Relaxed surfaces of NaYTiNbO6F (P4122)

Miller indices refer to the conventional cell with roughly a = 7.3 Å, c = 10.4 Å. A slab's termination, or an adsorbate's site, needn't be the most stable one. Unless it was free, the lattice is the bulk crystal's, which may come from another functional.

A (110) slab (8 F, 8 Na, 8 Nb, 48 O, 8 Ti and 8 Y atoms), relaxed in RPBE with the first 34 atoms held:
88
Lattice="10.3987 0 0 0 10.4637 0 0 0 25.7637" pbc="T T F"
O 1.373 2.643 10.769
O 6.426 7.821 10.769
Y 7.799 3.686 11.336
Y 0 6.778 11.336
Nb 0 1.369 11.513
Nb 7.799 9.095 11.513
Na 5.199 1.212 11.67
Ti 2.6 4.02 11.67
Ti 5.199 6.444 11.67
Na 2.6 9.252 11.67
O 9.099 0 12.15
O 3.9 5.232 12.322
O 9.612 2.754 12.722
O 8.586 7.71 12.722
O 1.3 0.732 12.882
F 6.499 2.678 12.882
O 1.3 4.672 12.882
O 6.499 5.792 12.882
F 1.3 7.786 12.882
O 6.499 9.732 12.882
O 3.387 2.754 13.042
O 4.412 7.71 13.042
O 9.099 5.232 13.442
O 3.9 0 13.613
Na 7.799 1.212 14.094
Ti 0 4.02 14.094
Ti 7.799 6.444 14.094
Na 0 9.252 14.094
Nb 2.6 1.369 14.251
Nb 5.199 9.095 14.251
Y 5.199 3.686 14.428
Y 2.6 6.778 14.428
O 1.227 2.643 14.995
O 6.572 7.821 14.995
O 1.365 5.603 7.634
O 3.42 7.796 7.809
F 6.601 7.918 7.764
O 3.98 2.239 7.866
O 1.519 10.264 7.897
O 9.122 10.459 8.232
O 4.138 5.034 8.337
O 6.735 2.442 8.489
Nb 2.545 6.419 8.702
Nb 4.974 3.495 8.886
Ti 0.308 9.454 8.86
Ti 7.881 1.075 9.006
Na 0.321 4.098 8.976
Y 5.056 8.525 9.035
Na 7.658 6.527 9.059
Y 2.563 1.326 9.162
O 1.126 7.787 9.551
O 6.933 0.013 10.147
F 3.922 10.295 10.084
O 8.947 2.129 10.188
O 6.23 4.623 10.249
O 0.829 0.045 10.319
F 9.158 5.203 10.297
O 4.041 7.064 10.303
O 9.1 8.354 10.254
O 3.997 2.882 10.397
O 1.857 5.3 10.421
O 7.057 5.164 15.343
O 9.196 7.582 15.367
O 6.029 10.419 15.445
O 3.9 2.11 15.51
O 9.241 3.4 15.461
F 3.959 5.261 15.466
O 1.031 5.841 15.515
O 3.748 8.335 15.576
O 1.734 10.451 15.617
F 9.121 0.169 15.68
O 6.325 2.677 16.213
Y 7.762 9.137 16.602
Y 10.255 1.939 16.729
Na 2.458 3.936 16.704
Na 5.52 6.365 16.788
Ti 2.682 9.388 16.757
Ti 5.507 1.01 16.904
Nb 10.174 6.968 16.878
Nb 7.744 4.045 17.062
O 1.535 8.022 17.275
O 9.337 5.43 17.426
O 3.922 0.004 17.532
O 6.718 0.2 17.867
O 9.179 8.225 17.898
F 1.401 2.546 17.999
O 8.619 2.667 17.955
O 6.564 4.86 18.129

A (110) slab with H added as an adsorbate (8 F, 1 H, 8 Na, 8 Nb, 48 O, 8 Ti and 8 Y atoms, net moment 1 μB), relaxed in RPBE with the first 59 atoms held:
89
Lattice="10.3987 0 0 0 10.4637 0 0 0 25.7637" pbc="T T F"
O 1.365 5.603 6.384
F 6.601 7.918 6.514
O 3.98 2.239 6.616
O 3.42 7.796 6.559
O 1.519 10.264 6.647
O 9.122 10.459 6.982
O 4.138 5.034 7.087
O 6.735 2.442 7.239
Nb 2.545 6.419 7.452
Nb 4.974 3.495 7.636
Ti 0.308 9.454 7.61
Na 0.321 4.098 7.726
Ti 7.881 1.075 7.756
Na 7.658 6.527 7.809
Y 5.056 8.525 7.785
Y 2.563 1.326 7.912
O 1.126 7.787 8.301
F 3.922 10.295 8.834
O 6.933 0.013 8.897
O 8.947 2.129 8.938
O 6.23 4.623 8.999
F 9.158 5.203 9.047
O 9.1 8.354 9.004
O 0.829 0.045 9.069
O 3.997 2.882 9.147
O 4.041 7.064 9.053
O 1.857 5.3 9.171
O 1.373 2.643 9.519
O 6.426 7.821 9.519
Y 7.799 3.686 10.086
Y 0 6.778 10.086
Nb 0 1.369 10.263
Nb 7.799 9.095 10.263
Na 5.199 1.212 10.42
Ti 2.6 4.02 10.42
Ti 5.199 6.444 10.42
Na 2.6 9.252 10.42
O 9.099 0 10.9
O 3.9 5.232 11.072
O 9.612 2.754 11.472
O 8.586 7.71 11.472
O 1.3 0.732 11.632
F 6.499 2.678 11.632
O 1.3 4.672 11.632
O 6.499 5.792 11.632
F 1.3 7.786 11.632
O 6.499 9.732 11.632
O 3.387 2.754 11.792
O 4.412 7.71 11.792
O 9.099 5.232 12.192
O 3.9 0 12.363
Na 7.799 1.212 12.844
Ti 0 4.02 12.844
Ti 7.799 6.444 12.844
Na 0 9.252 12.844
Nb 2.6 1.369 13.001
Nb 5.199 9.095 13.001
Y 5.199 3.686 13.178
Y 2.6 6.778 13.178
O 1.283 2.745 13.701
O 6.462 7.9 14.018
O 6.039 0.044 14.177
O 9.265 3.373 14.245
O 7.063 5.168 14.158
F 3.985 5.281 14.232
O 9.181 7.615 14.151
O 3.933 2.127 14.285
O 3.607 8.385 14.306
F 9.1 0.164 14.437
O 1.059 5.929 14.375
O 1.609 0.161 14.477
O 6.342 2.745 14.97
Y 0.006 1.875 15.347
Y 7.688 9.214 15.415
Na 2.415 4.058 15.459
Ti 2.61 9.446 15.506
Ti 5.44 1.074 15.576
Na 5.488 6.416 15.595
Nb 7.734 4.141 15.746
Nb 10.125 7.014 15.662
O 1.4 8.148 16.087
O 9.297 5.389 16.174
O 3.905 0.019 16.26
O 6.711 0.387 16.634
O 8.593 2.493 16.694
F 1.359 2.643 16.74
O 9.056 8.178 16.71
O 6.576 4.85 16.887
H 7.949 1.803 16.979

A (110) slab with H added as an adsorbate (8 F, 1 H, 8 Na, 8 Nb, 48 O, 8 Ti and 8 Y atoms, net moment 1 μB), relaxed in RPBE with the first 59 atoms held:
89
Lattice="10.3987 0 0 0 10.4637 0 0 0 25.7637" pbc="T T F"
O 1.365 5.603 6.384
F 6.601 7.918 6.514
O 3.98 2.239 6.616
O 3.42 7.796 6.559
O 1.519 10.264 6.647
O 9.122 10.459 6.982
O 4.138 5.034 7.087
O 6.735 2.442 7.239
Nb 2.545 6.419 7.452
Nb 4.974 3.495 7.636
Ti 0.308 9.454 7.61
Na 0.321 4.098 7.726
Ti 7.881 1.075 7.756
Na 7.658 6.527 7.809
Y 5.056 8.525 7.785
Y 2.563 1.326 7.912
O 1.126 7.787 8.301
F 3.922 10.295 8.834
O 6.933 0.013 8.897
O 8.947 2.129 8.938
O 6.23 4.623 8.999
F 9.158 5.203 9.047
O 9.1 8.354 9.004
O 0.829 0.045 9.069
O 3.997 2.882 9.147
O 4.041 7.064 9.053
O 1.857 5.3 9.171
O 1.373 2.643 9.519
O 6.426 7.821 9.519
Y 7.799 3.686 10.086
Y 0 6.778 10.086
Nb 0 1.369 10.263
Nb 7.799 9.095 10.263
Na 5.199 1.212 10.42
Ti 2.6 4.02 10.42
Ti 5.199 6.444 10.42
Na 2.6 9.252 10.42
O 9.099 0 10.9
O 3.9 5.232 11.072
O 9.612 2.754 11.472
O 8.586 7.71 11.472
O 1.3 0.732 11.632
F 6.499 2.678 11.632
O 1.3 4.672 11.632
O 6.499 5.792 11.632
F 1.3 7.786 11.632
O 6.499 9.732 11.632
O 3.387 2.754 11.792
O 4.412 7.71 11.792
O 9.099 5.232 12.192
O 3.9 0 12.363
Na 7.799 1.212 12.844
Ti 0 4.02 12.844
Ti 7.799 6.444 12.844
Na 0 9.252 12.844
Nb 2.6 1.369 13.001
Nb 5.199 9.095 13.001
Y 5.199 3.686 13.178
Y 2.6 6.778 13.178
O 1.229 2.73 13.719
O 6.45 7.908 13.999
O 7.073 5.153 14.108
O 9.148 7.585 14.129
O 6.014 0.064 14.19
O 9.166 3.328 14.246
F 3.982 5.275 14.232
O 3.915 2.136 14.273
O 1.028 5.878 14.312
O 3.603 8.387 14.299
O 1.6 0.139 14.465
F 9.086 0.166 14.455
O 6.303 2.776 15.108
Y 0.003 1.849 15.399
Na 2.4 4.046 15.438
Y 7.679 9.201 15.42
Na 5.59 6.342 15.532
Ti 2.588 9.417 15.499
Nb 10.107 6.972 15.639
Ti 5.405 1.003 15.658
Nb 7.87 3.885 15.7
O 1.407 8.099 16.062
O 9.341 5.368 16.171
O 3.846 0.007 16.291
O 6.605 0.221 16.676
F 1.417 2.591 16.742
O 8.693 2.587 16.679
O 9.047 8.143 16.697
O 6.687 4.955 16.993
H 7.136 5.267 17.793

A (110) slab (8 F, 8 Na, 8 Nb, 48 O, 8 Ti and 8 Y atoms), relaxed in RPBE with the first 59 atoms held:
88
Lattice="10.3987 0 0 0 10.4637 0 0 0 25.7637" pbc="T T F"
O 1.365 5.603 6.384
F 6.601 7.918 6.514
O 3.98 2.239 6.616
O 3.42 7.796 6.559
O 1.519 10.264 6.647
O 9.122 10.459 6.982
O 4.138 5.034 7.087
O 6.735 2.442 7.239
Nb 2.545 6.419 7.452
Nb 4.974 3.495 7.636
Ti 0.308 9.454 7.61
Na 0.321 4.098 7.726
Ti 7.881 1.075 7.756
Na 7.658 6.527 7.809
Y 5.056 8.525 7.785
Y 2.563 1.326 7.912
O 1.126 7.787 8.301
F 3.922 10.295 8.834
O 6.933 0.013 8.897
O 8.947 2.129 8.938
O 6.23 4.623 8.999
F 9.158 5.203 9.047
O 9.1 8.354 9.004
O 0.829 0.045 9.069
O 3.997 2.882 9.147
O 4.041 7.064 9.053
O 1.857 5.3 9.171
O 1.373 2.643 9.519
O 6.426 7.821 9.519
Y 7.799 3.686 10.086
Y 0 6.778 10.086
Nb 0 1.369 10.263
Nb 7.799 9.095 10.263
Na 5.199 1.212 10.42
Ti 2.6 4.02 10.42
Ti 5.199 6.444 10.42
Na 2.6 9.252 10.42
O 9.099 0 10.9
O 3.9 5.232 11.072
O 9.612 2.754 11.472
O 8.586 7.71 11.472
O 1.3 0.732 11.632
F 6.499 2.678 11.632
O 1.3 4.672 11.632
O 6.499 5.792 11.632
F 1.3 7.786 11.632
O 6.499 9.732 11.632
O 3.387 2.754 11.792
O 4.412 7.71 11.792
O 9.099 5.232 12.192
O 3.9 0 12.363
Na 7.799 1.212 12.844
Ti 0 4.02 12.844
Ti 7.799 6.444 12.844
Na 0 9.252 12.844
Nb 2.6 1.369 13.001
Nb 5.199 9.095 13.001
Y 5.199 3.686 13.178
Y 2.6 6.778 13.178
O 1.253 2.705 13.668
O 6.42 7.939 13.99
O 6.007 0.06 14.149
O 7.089 5.237 14.113
O 9.12 7.597 14.114
O 9.247 3.399 14.206
F 3.982 5.282 14.226
O 3.893 2.127 14.271
O 1.027 5.897 14.29
O 3.633 8.392 14.278
O 1.661 0.086 14.392
F 9.1 0.184 14.444
O 6.322 2.737 14.935
Y 10.301 1.935 15.437
Na 2.417 4.039 15.443
Y 7.69 9.232 15.422
Ti 2.621 9.429 15.491
Ti 5.441 1.065 15.602
Na 5.548 6.36 15.619
Nb 10.116 7.011 15.629
Nb 7.764 4.03 15.823
O 1.452 8.104 16.043
O 9.333 5.445 16.175
O 3.876 0.028 16.255
O 6.636 0.286 16.623
F 1.418 2.597 16.71
O 8.651 2.643 16.681
O 9.11 8.237 16.665
O 6.591 4.818 16.913

A (110) slab (12 F, 12 Na, 12 Nb, 72 O, 12 Ti and 12 Y atoms), relaxed in r2SCAN with the first 58 atoms held:
132
Lattice="10.2078 0 0 0 10.2162 0 0 0 30.6244" pbc="T T F"
O 8.932 0 12.092
O 3.828 5.108 12.311
O 9.444 2.69 12.621
O 8.42 7.526 12.621
O 1.276 0.667 12.758
F 6.38 2.574 12.758
O 1.276 4.661 12.758
O 6.38 5.555 12.758
F 1.276 7.642 12.758
O 6.38 9.55 12.758
O 3.316 2.69 12.895
O 4.34 7.526 12.895
O 8.932 5.108 13.205
O 3.828 0 13.425
Na 7.656 1.174 13.932
Na 0 9.043 13.932
Ti 0 3.911 13.955
Ti 7.656 6.305 13.955
Nb 2.552 1.331 14.089
Nb 5.104 8.885 14.089
Y 5.104 3.681 14.185
Y 2.552 6.535 14.185
O 1.198 2.572 14.806
O 6.458 7.644 14.806
O 6.892 4.971 15.176
O 0.764 5.245 15.176
F 8.932 0 15.332
O 3.906 2.048 15.33
O 9.01 3.06 15.294
F 3.828 5.108 15.292
O 8.853 7.156 15.294
O 3.749 8.168 15.33
O 1.788 0.137 15.448
O 5.868 10.079 15.448
O 6.301 2.536 15.818
O 1.354 7.68 15.818
Y 0 1.427 16.439
Y 7.656 8.789 16.439
Nb 7.656 3.777 16.535
Nb 0 6.439 16.535
Ti 5.104 1.197 16.67
Na 2.552 3.934 16.693
Na 5.104 6.282 16.693
Ti 2.552 9.02 16.67
O 8.932 5.108 17.2
O 3.828 0 17.419
O 8.42 2.418 17.729
O 9.444 7.798 17.729
O 6.38 0.447 17.866
F 1.276 2.534 17.866
O 6.38 4.442 17.866
O 1.276 5.775 17.866
F 6.38 7.682 17.866
O 1.276 9.769 17.866
O 4.34 2.418 18.003
O 3.316 7.798 18.003
O 8.932 0 18.313
O 3.828 5.108 18.533
O 1.417 5.575 7.524
O 3.478 7.818 7.729
O 3.796 2.32 7.81
F 6.603 7.81 7.783
O 1.404 10.101 7.811
O 4.167 5.086 8.244
O 8.908 0.183 8.284
O 6.536 2.552 8.484
Nb 2.607 6.416 8.538
Nb 4.831 3.47 8.814
Na 0.355 4.072 8.836
Ti 0.228 9.305 8.804
Na 7.499 6.328 8.975
Y 5.101 8.498 9.023
Ti 7.666 1.183 9.094
Y 2.426 1.302 9.125
O 1.174 7.67 9.398
O 6.694 10.157 10.024
O 8.974 8.192 10.105
F 3.834 10.123 10.055
F 9.016 5.155 10.161
O 3.923 7.037 10.222
O 0.808 0.031 10.258
O 8.606 2.166 10.303
O 3.86 2.906 10.337
O 5.972 4.776 10.321
O 1.856 5.246 10.278
O 1.229 2.591 10.564
O 6.36 7.554 10.72
Y 0.18 6.659 11.066
Ti 5.078 6.178 11.383
Nb 7.676 8.798 11.409
Nb 10.196 1.339 11.514
Ti 2.521 4.008 11.519
Y 7.696 4.001 11.584
Na 2.793 8.886 11.6
Na 5.024 1.076 11.658
Y 2.592 1.107 19.04
Na 10.128 4.032 18.967
Na 7.897 6.439 19.024
Ti 7.625 1.1 19.105
Nb 5.092 3.769 19.11
Nb 2.572 6.526 19.215
Ti 10.182 9.146 19.242
Y 5.284 8.666 19.559
O 1.256 7.77 19.904
O 6.333 2.517 20.061
O 0.868 0.332 20.304
O 8.964 2.202 20.287
O 3.502 2.942 20.321
O 6.96 10.079 20.346
O 5.912 5.077 20.367
O 9.027 8.287 20.402
O 3.87 7.132 20.519
F 3.912 10.169 20.463
O 1.59 5.167 20.6
F 8.938 5.202 20.57
O 6.278 7.655 21.226
Y 7.53 3.806 21.5
Ti 2.562 3.925 21.53
Y 10.205 6.826 21.602
Na 2.395 8.996 21.65
Na 5.459 1.036 21.788
Nb 9.934 1.639 21.811
Ti 5.332 6.019 21.821
O 1.432 2.556 22.14
Nb 7.71 8.909 22.087
O 3.804 4.925 22.341
O 9.271 0.022 22.38
O 8.9 2.788 22.814
O 6.508 5.223 22.814
F 1.499 7.514 22.842
O 8.582 7.506 22.895
O 6.521 9.749 23.1

A (100) slab (8 F, 8 Na, 8 Nb, 48 O, 8 Ti and 8 Y atoms), relaxed in r2SCAN with the first 36 atoms held:
88
Lattice="7.224 0 0 0 10.2078 0 0 0 29.7479" pbc="T T F"
O 3.296 6.38 12.049
O 3.928 8.932 12.049
O 0.371 6.301 12.078
O 6.853 9.01 12.078
O 5.419 6.892 13.346
O 1.805 8.42 13.346
Ti 3.612 7.656 13.426
O 5.225 0.764 13.54
F 1.82 1.276 13.525
F 5.404 3.828 13.525
O 1.999 4.34 13.54
Nb 0 7.656 13.463
Na 0 2.552 13.685
Y 3.612 2.552 13.751
O 0.471 6.38 14.874
O 6.753 8.932 14.874
O 3.267 6.458 14.975
O 3.957 8.853 14.975
Na 1.66 0 15.345
Nb 5.342 0 15.345
Nb 1.882 5.104 15.345
Na 5.564 5.104 15.345
O 3.957 1.354 15.716
O 3.267 3.749 15.716
O 6.753 1.276 15.817
O 0.471 3.828 15.817
Y 3.612 7.656 16.939
Na 0 7.656 17.005
Nb 0 2.552 17.227
O 1.999 5.868 17.15
F 5.404 6.38 17.165
F 1.82 8.932 17.165
O 5.225 9.444 17.15
O 1.805 1.788 17.344
Ti 3.612 2.552 17.265
O 5.419 3.316 17.344
O 2.621 6.393 7.362
O 4.186 9.068 7.473
Na 5.355 3.465 7.684
O 7.097 9.123 7.873
Na 1.787 0.346 7.981
O 0.278 4.13 8.24
O 6.752 1.548 8.275
Nb 5.593 10.038 8.257
Nb 1.905 5.03 8.364
O 4.192 1.368 8.635
O 3.234 3.789 8.554
Y 3.559 7.671 9.008
F 5.232 6.409 9.768
F 1.977 8.978 9.826
Nb 7.187 2.515 9.889
O 1.988 6.085 9.897
O 5.228 9.271 9.926
O 1.81 1.71 9.978
Ti 3.624 2.408 9.976
Na 7.196 7.72 9.96
O 5.443 3.33 10.125
O 0.611 3.937 11.036
O 6.787 1.191 11.206
O 3.369 3.874 11.447
O 3.838 1.231 11.487
Y 5.248 5.182 11.621
Y 1.874 10.158 11.676
Ti 1.904 5.1 11.777
Ti 5.323 10.151 11.783
O 3.93 1.311 18.635
O 0.367 3.924 18.633
O 6.838 1.248 18.684
O 3.351 3.848 18.677
Y 5.505 4.965 18.884
Y 1.542 10.128 19.033
O 3.733 8.976 19.117
Ti 5.408 0.053 19.193
Ti 1.841 4.965 19.258
O 3.475 6.29 19.422
O 6.87 9.064 19.487
O 0.145 6.152 19.729
Ti 3.536 7.79 20.433
Y 3.627 2.465 20.481
F 5.369 3.811 20.738
O 5.116 0.82 20.788
F 1.82 1.243 20.76
Na 0.034 2.6 20.802
O 2.014 4.121 20.783
O 1.8 8.408 20.773
Nb 7.161 7.566 20.996
O 5.19 7.713 21.197
O 0.293 7.011 22.584

A (110) slab (16 F, 16 Na, 16 Nb, 96 O, 16 Ti and 16 Y atoms), relaxed in r2SCAN with the first 58 atoms held:
176
Lattice="10.2078 0 0 0 10.2162 0 0 0 35.7325" pbc="T T F"
O 1.198 2.572 14.806
O 6.458 7.644 14.806
O 6.892 4.971 15.176
O 0.764 5.245 15.176
F 8.932 0 15.332
O 3.906 2.048 15.33
O 9.01 3.06 15.294
F 3.828 5.108 15.292
O 8.853 7.156 15.294
O 3.749 8.168 15.33
O 1.788 0.137 15.448
O 5.868 10.079 15.448
O 6.301 2.536 15.818
O 1.354 7.68 15.818
Y 0 1.427 16.439
Y 7.656 8.789 16.439
Nb 7.656 3.777 16.535
Nb 0 6.439 16.535
Ti 5.104 1.197 16.67
Na 2.552 3.934 16.693
Na 5.104 6.282 16.693
Ti 2.552 9.02 16.67
O 8.932 5.108 17.2
O 3.828 0 17.419
O 8.42 2.418 17.729
O 9.444 7.798 17.729
O 6.38 0.447 17.866
F 1.276 2.534 17.866
O 6.38 4.442 17.866
O 1.276 5.775 17.866
F 6.38 7.682 17.866
O 1.276 9.769 17.866
O 4.34 2.418 18.003
O 3.316 7.798 18.003
O 8.932 0 18.313
O 3.828 5.108 18.533
Na 0 3.934 19.04
Na 7.656 6.282 19.04
Ti 7.656 1.197 19.063
Ti 0 9.02 19.063
Nb 5.104 3.777 19.197
Nb 2.552 6.439 19.197
Y 2.552 1.427 19.293
Y 5.104 8.789 19.293
O 6.458 2.536 19.914
O 1.198 7.68 19.914
O 0.764 0.137 20.284
O 6.892 10.079 20.284
F 3.828 0 20.4
O 8.853 2.048 20.402
O 3.749 3.06 20.439
F 8.932 5.108 20.44
O 3.906 7.156 20.439
O 9.01 8.168 20.402
O 5.868 4.971 20.556
O 1.788 5.245 20.556
O 1.354 2.572 20.926
O 6.301 7.644 20.926
O 1.394 5.598 7.52
F 6.643 7.73 7.747
O 3.513 7.775 7.71
O 3.76 2.272 7.772
O 1.437 10.032 7.857
O 4.168 5.024 8.218
O 8.978 0.188 8.37
O 6.524 2.477 8.429
Nb 2.636 6.381 8.52
Nb 4.823 3.391 8.765
Na 0.37 4.03 8.784
Na 7.572 6.259 8.925
Ti 0.282 9.267 8.895
Y 5.151 8.433 8.992
Ti 7.681 1.163 9.113
Y 2.435 1.257 9.149
O 1.275 7.643 9.484
F 3.874 10.062 10.004
O 6.693 10.089 9.961
O 9.02 8.091 10.063
F 9.057 5.105 10.153
O 1.907 5.182 10.23
O 3.979 6.958 10.204
O 8.569 2.211 10.318
O 3.88 2.832 10.308
O 6.003 4.707 10.286
O 0.878 10.211 10.337
O 1.209 2.572 10.555
O 6.402 7.462 10.685
Y 0.251 6.55 11.082
Ti 5.14 6.041 11.308
Nb 7.723 8.721 11.333
Na 2.788 8.777 11.445
Nb 10.165 1.361 11.546
Ti 2.502 3.962 11.498
Na 5.069 1.01 11.574
Y 7.77 3.97 11.626
O 8.829 0.035 11.931
O 3.896 4.977 12.31
O 8.452 7.564 12.628
F 6.364 2.56 12.695
O 9.443 2.695 12.703
O 1.262 4.671 12.683
O 6.422 5.498 12.743
F 1.315 7.656 12.693
O 6.355 9.491 12.674
O 1.119 0.718 12.86
O 3.239 2.643 12.874
O 4.317 7.464 12.9
O 8.925 5.099 13.241
O 3.776 10.17 13.33
Na 7.519 1.093 13.942
Na 10.191 8.982 13.92
Ti 0.069 3.885 14.042
Ti 7.653 6.278 13.982
Nb 5.132 8.81 13.995
Nb 2.627 1.285 14.085
Y 5.058 3.698 14.09
Y 2.592 6.6 14.192
Y 7.696 3.616 21.54
Y 10.162 6.518 21.643
Nb 7.731 8.931 21.648
Nb 0.028 1.406 21.737
Ti 5.173 6.332 21.69
Na 5.087 1.234 21.813
Ti 2.549 3.938 21.75
Na 2.415 9.123 21.791
O 8.88 0.046 22.402
O 3.822 5.117 22.491
O 9.42 2.753 22.832
O 8.343 7.573 22.859
O 6.223 9.498 22.872
F 6.419 2.56 23.04
O 1.318 4.719 22.989
O 6.366 5.545 23.049
O 4.339 7.521 23.029
F 1.26 7.657 23.038
O 1.251 0.725 23.058
O 3.348 2.652 23.105
O 9 5.239 23.423
O 3.725 10.181 23.801
Y 2.666 6.246 24.106
Ti 7.606 6.254 24.234
Nb 5.061 8.855 24.187
Na 10.173 9.206 24.159
Na 7.892 1.439 24.287
Nb 2.619 1.495 24.4
Ti 0.037 4.175 24.424
Y 5.355 3.667 24.651
O 1.298 2.754 25.047
O 6.313 7.644 25.178
O 5.982 0.005 25.395
O 0.899 5.509 25.447
O 8.983 7.385 25.424
O 3.465 8.005 25.414
O 9.083 3.258 25.528
O 7.011 5.034 25.502
F 3.953 5.111 25.579
F 8.977 0.154 25.729
O 3.916 2.125 25.669
O 1.589 0.127 25.771
O 6.379 2.573 26.248
Y 7.539 8.96 26.583
Ti 2.577 9.053 26.62
Y 0.047 1.783 26.741
Ti 5.386 0.949 26.837
Na 2.468 3.957 26.807
Na 5.474 6.187 26.949
Nb 9.927 6.825 26.968
Nb 7.74 3.835 27.213
O 1.42 7.739 27.304
O 3.874 10.028 27.362
O 9.272 5.192 27.514
O 6.541 0.184 27.875
O 8.617 2.442 28.023
F 1.539 2.486 27.985
O 8.864 7.944 27.961
O 6.498 4.618 28.212

A (210) slab (16 F, 16 Na, 16 Nb, 96 O, 16 Ti and 16 Y atoms), relaxed in r2SCAN with the first 62 atoms held:
176
Lattice="10.2078 0 0 0 16.1533 0 0 0 28.0193" pbc="T T F"
Nb 5.104 1.547 11.621
Ti 5.104 9.59 11.637
O 3.316 5.739 11.76
O 6.458 0.143 11.908
O 3.828 8.218 11.97
O 8.853 15.679 12.217
Na 7.656 3.973 12.264
O 1.276 7.653 12.253
Nb 7.656 12.081 12.326
Nb 2.552 4.072 12.462
O 6.38 8.501 12.536
Na 2.552 12.18 12.525
O 3.749 0.474 12.572
O 8.932 7.935 12.818
O 1.354 16.011 12.88
O 8.42 10.414 13.029
F 8.932 2.417 13.221
Ti 0 6.563 13.151
F 1.276 10.481 13.196
Nb 0 14.606 13.168
O 5.868 2.25 13.288
Y 5.104 6.272 13.297
O 4.34 10.327 13.289
Na 5.104 14.407 13.267
O 1.788 2.51 13.374
O 8.932 13.133 13.377
O 1.198 5.023 13.535
Y 7.656 0.713 13.82
O 6.38 12.29 13.799
O 3.906 4.36 13.867
Ti 7.656 8.833 13.908
Ti 2.552 0.859 14.111
O 9.01 5.332 14.152
Y 2.552 8.979 14.199
O 1.276 13.555 14.22
O 6.301 4.669 14.484
O 6.892 7.182 14.645
O 3.828 12.712 14.642
Y 0 3.42 14.723
O 0.764 7.442 14.732
O 9.444 15.518 14.73
F 3.828 7.275 14.798
Na 0 11.438 14.752
F 6.38 15.365 14.824
Ti 5.104 3.129 14.868
Nb 5.104 11.239 14.851
O 3.316 15.431 14.991
O 6.458 9.835 15.139
O 3.828 1.757 15.201
O 8.853 9.218 15.448
O 1.276 1.191 15.484
Na 7.656 13.665 15.494
Nb 7.656 5.62 15.557
Nb 2.552 13.764 15.693
O 6.38 2.039 15.766
Na 2.552 5.719 15.756
O 3.749 10.166 15.802
O 8.932 1.474 16.049
O 1.354 9.549 16.111
O 8.42 3.953 16.259
Ti 0 0.102 16.382
Nb 0 8.145 16.399
O 5.872 9.002 7.421
O 3.761 15.071 7.41
O 8.927 1.609 7.603
O 3.118 9.887 7.773
O 6.067 1.097 7.891
O 0.177 9.9 7.905
O 6.922 3.849 8.003
Na 7.896 10.12 8.034
Ti 2.54 13.787 8.025
Y 2.455 5.637 8.116
O 0.706 4.451 8.191
O 1.022 12.471 8.209
F 6.685 11.843 8.437
F 3.727 4.06 8.472
Ti 5.018 15.961 8.494
Nb 7.499 2.324 8.635
Y 9.858 0.021 8.677
Na 10.144 7.837 8.659
Nb 4.685 8.923 8.706
Nb 1.641 10.509 8.728
O 3.681 7.27 8.963
O 3.532 12.864 9.045
O 1.527 14.84 9.068
O 8.748 6.187 9.233
O 6.137 14.819 9.361
Na 2.573 2.545 9.528
O 9.041 14.315 9.615
Na 5.458 4.475 9.717
Nb 9.956 4.831 9.803
O 1.363 6.337 9.777
O 4.092 0.516 9.94
O 8.253 0.638 9.903
Y 5.49 12.595 9.946
O 8.82 3.345 10.007
O 1.604 8.991 10.044
Ti 0.139 12.976 9.988
F 1.122 0.963 10.055
O 5.941 8.434 10.11
F 8.805 8.982 10.056
O 4.32 10.383 10.08
O 6.231 2.391 10.359
O 1.271 11.427 10.494
Ti 7.594 15.298 10.696
O 9.056 11.868 10.832
Y 7.759 7.249 10.921
Ti 2.484 7.371 10.9
O 1.245 3.912 10.983
Y 2.514 15.469 11.073
O 3.817 2.973 11.426
O 6.308 11.078 11.411
O 6.924 13.622 11.445
Na 10.15 1.977 11.491
F 6.341 5.627 11.541
Y 10.184 9.891 11.501
F 3.895 13.759 11.548
O 0.844 13.863 11.475
O 9.456 5.738 11.616
O 4.352 3.954 16.403
F 1.238 4.065 16.478
Na 5.046 7.715 16.529
O 5.948 11.982 16.544
F 8.999 12.086 16.471
Y 5.08 15.955 16.519
O 8.921 6.719 16.593
O 1.82 12.223 16.574
O 1.204 14.767 16.608
Y 7.618 10.377 16.947
O 6.349 5.78 17.037
Ti 7.588 2.321 17.119
Y 2.655 2.443 17.099
O 3.952 13.977 17.188
Ti 2.49 10.547 17.323
O 6.375 14.418 17.525
O 1.127 7.301 17.66
O 0.837 1.258 17.909
O 9.424 15.462 17.939
F 3.701 0.71 17.963
O 6.707 0.701 17.976
O 3.716 6.347 18.012
F 6.226 8.729 17.964
Ti 5.243 12.869 18.031
O 3.149 9.054 18.116
O 9.195 9.176 18.079
Y 0.386 13.25 18.073
O 6.467 3.355 18.243
Nb 4.852 4.861 18.217
Na 0.354 5.217 18.303
O 3.937 11.53 18.404
Na 7.677 7.147 18.492
O 1.033 11.026 18.659
O 3.644 3.505 18.786
O 6.63 11.006 18.952
O 8.636 12.982 18.974
O 8.785 2.422 19.056
Nb 9.789 0.769 19.313
Y 4.754 9.671 19.343
Nb 6.745 15.337 19.292
Na 5.04 1.855 19.361
Nb 2.395 7.368 19.384
F 8.831 5.632 19.547
Ti 10.122 9.884 19.525
F 1.581 14.002 19.583
O 5.81 5.241 19.828
O 6.126 13.375 19.81
Y 7.559 4.055 19.903
O 1.818 5.843 20.017
Ti 7.644 12.058 19.994
Na 2.793 15.725 19.986
O 0.963 8.595 20.128
O 5.281 15.945 20.114
O 8.222 15.958 20.247
O 3.823 8.083 20.416
O 0.768 0.69 20.598
O 8.864 10.775 20.609
